Relaxed structures from a DFT study of the reaction SiHCl3(g) → SiHCl2* + Cl* (dissociative adsorption) at two bonded surface atoms (bare Ge and bare Ge) on otherwise H-covered Si(110)

They can include metastable forms and reference structures, such as a clean host or a free molecule. Learned potentials proposed many of the starting structures, and made any amorphous part.

A slab (Cl3Ge2H23Si59), relaxed in r2SCAN+rVV10 with the first 24 atoms held:
87
Lattice="11.5311 0 0 0 10.8716 0 0 0 27.5" pbc="T T F"
H 0 0.499 6
H 3.844 0.499 6
H 7.687 0.499 6
H 1.922 3.578 6
H 5.766 3.578 6
H 9.609 3.578 6
H 0 5.934 6
H 3.844 5.934 6
H 7.687 5.934 6
H 1.922 9.014 6
H 5.766 9.014 6
H 9.609 9.014 6
Si 0 1.359 7.217
Si 3.844 1.359 7.217
Si 7.687 1.359 7.217
Si 1.922 2.718 7.217
Si 5.766 2.718 7.217
Si 9.609 2.718 7.217
Si 0 6.795 7.217
Si 3.844 6.795 7.217
Si 7.687 6.795 7.217
Si 1.922 8.154 7.217
Si 5.766 8.154 7.217
Si 9.609 8.154 7.217
Si 3.842 0.002 9.139
Si 1.925 4.071 9.132
Si 5.766 4.086 9.12
Si 9.614 4.079 9.13
Si 0.009 5.437 9.133
Si 3.839 5.438 9.13
Si 7.69 5.435 9.128
Si 1.921 9.516 9.131
Si 5.761 9.512 9.132
Si 9.608 9.511 9.129
Si 7.684 10.867 9.125
Si 11.53 10.87 9.129
Si 0.004 1.355 11.047
Si 7.687 1.355 11.042
Si 5.758 2.708 11.026
Si 9.611 2.711 11.042
Si 3.833 6.802 11.045
Si 7.679 6.792 11.046
Si 9.612 8.139 11.039
Si 3.844 1.346 11.077
Si 1.926 2.713 11.051
Si 0.01 6.796 11.057
Si 1.926 8.179 11.065
Si 5.758 8.153 11.053
Si 5.734 4.108 12.94
Si 7.703 10.826 12.932
Si 0.006 0.009 12.975
Si 1.909 4.047 12.983
Si 9.602 4.069 12.958
Si 0 5.425 12.97
Si 3.804 5.443 12.961
Si 7.687 5.426 12.962
Si 5.762 9.498 12.984
Si 9.638 9.494 12.952
Si 1.952 9.553 12.992
Si 3.895 0.059 13.056
Ge 5.555 2.353 14.543
Si 7.68 1.323 14.846
Si 11.503 1.385 14.877
Si 1.928 2.673 14.884
Si 9.571 2.709 14.868
Si 0.007 6.799 14.875
Si 3.829 6.805 14.875
Si 7.701 6.792 14.868
Si 5.771 8.124 14.899
Si 9.617 8.14 14.868
Si 1.918 8.16 14.885
Ge 3.696 1.056 15.358
H 7.625 0.447 16.053
H 11.487 0.498 16.083
H 1.828 3.594 16.06
H 9.543 3.578 16.082
H 0.012 5.938 16.096
H 3.788 5.913 16.076
H 7.75 5.897 16.064
H 1.906 9.003 16.118
H 5.781 8.99 16.116
H 9.603 9.017 16.079
H 5.708 4.197 16.34
Si 5.704 4.188 17.819
Cl 7.256 3.041 18.443
Cl 3.954 3.41 18.475
Cl 5.91 6.081 18.516

A slab (Cl3Ge2H23Si59), relaxed in r2SCAN+rVV10 with the first 24 atoms held:
87
Lattice="11.5311 0 0 0 10.8716 0 0 0 27.5" pbc="T T F"
H 0 0.499 6
H 3.844 0.499 6
H 7.687 0.499 6
H 1.922 3.578 6
H 5.766 3.578 6
H 9.609 3.578 6
H 0 5.934 6
H 3.844 5.934 6
H 7.687 5.934 6
H 1.922 9.014 6
H 5.766 9.014 6
H 9.609 9.014 6
Si 0 1.359 7.217
Si 3.844 1.359 7.217
Si 7.687 1.359 7.217
Si 1.922 2.718 7.217
Si 5.766 2.718 7.217
Si 9.609 2.718 7.217
Si 0 6.795 7.217
Si 3.844 6.795 7.217
Si 7.687 6.795 7.217
Si 1.922 8.154 7.217
Si 5.766 8.154 7.217
Si 9.609 8.154 7.217
Si 3.842 0.003 9.138
Si 11.53 -0.001 9.13
Si 1.925 4.073 9.13
Si 5.766 4.085 9.125
Si 9.613 4.079 9.13
Si 0.008 5.435 9.131
Si 3.84 5.437 9.13
Si 7.69 5.435 9.129
Si 1.921 9.516 9.13
Si 5.761 9.513 9.131
Si 9.608 9.512 9.129
Si 7.684 10.868 9.124
Si 0.005 1.359 11.047
Si 7.688 1.359 11.04
Si 5.758 2.712 11.037
Si 9.611 2.715 11.044
Si 3.833 6.8 11.046
Si 7.679 6.791 11.05
Si 9.613 8.137 11.037
Si 5.758 8.15 11.048
Si 3.842 1.351 11.072
Si 1.926 2.718 11.051
Si 0.009 6.792 11.053
Si 1.924 8.173 11.06
Si 9.641 9.496 12.946
Si 7.705 10.824 12.922
Si 0.008 0.01 12.973
Si 3.883 0.051 13.036
Si 1.912 4.053 12.984
Si 5.738 4.111 12.957
Si 9.602 4.072 12.963
Si 0.001 5.427 12.971
Si 3.808 5.447 12.968
Si 7.689 5.432 12.975
Si 1.948 9.544 12.985
Si 5.76 9.506 12.968
Ge 5.567 2.35 14.562
Si 7.69 1.31 14.835
Si 11.507 1.386 14.878
Si 1.938 2.667 14.877
Si 9.571 2.705 14.869
Si 0.007 6.804 14.874
Si 3.839 6.813 14.881
Si 7.698 6.815 14.872
Si 5.769 8.146 14.886
Si 1.921 8.16 14.884
Si 9.621 8.151 14.866
Ge 3.692 1.033 15.317
H 7.642 0.436 16.044
H 11.495 0.5 16.084
H 1.862 3.577 16.067
H 9.531 3.566 16.09
H 0.007 5.94 16.094
H 3.829 5.925 16.085
H 7.732 5.947 16.088
H 1.903 9.01 16.113
H 5.778 9.017 16.101
H 9.615 9.032 16.074
Cl 6.079 3.923 17.243
H 3.617 2.609 17.973
Si 4.966 2.762 18.521
Cl 5.872 0.965 18.734
Cl 4.887 3.714 20.309

A slab (Cl3Ge2H23Si59), relaxed in r2SCAN+rVV10 with the first 24 atoms held:
87
Lattice="11.5311 0 0 0 10.8716 0 0 0 27.5" pbc="T T F"
H 0 0.499 6
H 3.844 0.499 6
H 7.687 0.499 6
H 1.922 3.578 6
H 5.766 3.578 6
H 9.609 3.578 6
H 0 5.934 6
H 3.844 5.934 6
H 7.687 5.934 6
H 1.922 9.014 6
H 5.766 9.014 6
H 9.609 9.014 6
Si 0 1.359 7.217
Si 3.844 1.359 7.217
Si 7.687 1.359 7.217
Si 1.922 2.718 7.217
Si 5.766 2.718 7.217
Si 9.609 2.718 7.217
Si 0 6.795 7.217
Si 3.844 6.795 7.217
Si 7.687 6.795 7.217
Si 1.922 8.154 7.217
Si 5.766 8.154 7.217
Si 9.609 8.154 7.217
Si 7.684 0.005 9.132
Si 1.924 4.081 9.125
Si 5.768 4.074 9.139
Si 9.611 4.079 9.126
Si 0.001 5.438 9.13
Si 3.849 5.436 9.131
Si 7.688 5.433 9.131
Si 1.919 9.514 9.129
Si 5.77 9.512 9.13
Si 9.6 9.511 9.134
Si 3.843 10.862 9.121
Si 11.526 10.868 9.13
Si 3.851 1.367 11.03
Si 11.528 1.363 11.043
Si 1.921 2.719 11.041
Si 9.606 2.722 11.042
Si 3.852 6.799 11.048
Si 11.528 6.813 11.038
Si 5.778 8.148 11.046
Si 1.93 8.159 11.049
Si 7.686 1.36 11.053
Si 5.767 2.725 11.074
Si 7.683 6.771 11.065
Si 9.599 8.156 11.059
Si 1.9 4.126 12.923
Si 3.876 10.837 12.947
Si 0.009 0.008 12.963
Si 7.702 0.029 12.989
Si 5.713 4.019 13.044
Si 9.603 4.071 12.964
Si 3.844 5.443 12.969
Si 7.656 5.4 12.995
Si 11.5 5.462 12.953
Si 1.923 9.52 12.971
Si 5.807 9.503 12.966
Si 9.61 9.522 12.978
Ge 4.054 1.731 14.535
Si 1.934 2.763 14.837
Si 0.045 1.375 14.87
Si 7.684 1.41 14.887
Si 9.643 2.697 14.864
Si 3.841 6.806 14.882
Si 7.688 6.79 14.893
Si 11.529 6.809 14.877
Si 5.769 8.14 14.881
Si 9.605 8.146 14.885
Si 1.922 8.15 14.877
Ge 5.91 3.023 15.343
H 1.988 3.635 16.048
H 9.665 3.623 16.038
H 0.072 0.515 16.09
H 7.771 0.499 16.073
H 0.013 5.92 16.078
H 3.833 5.938 16.097
H 7.705 5.939 16.122
H 1.924 9.034 16.085
H 5.761 9.034 16.081
H 9.597 9.015 16.102
H 7.676 3.484 17.824
Cl 9.781 1.694 18.635
Cl 9.937 5.01 18.749
Si 8.701 3.401 18.87
Cl 7.804 3.377 20.692
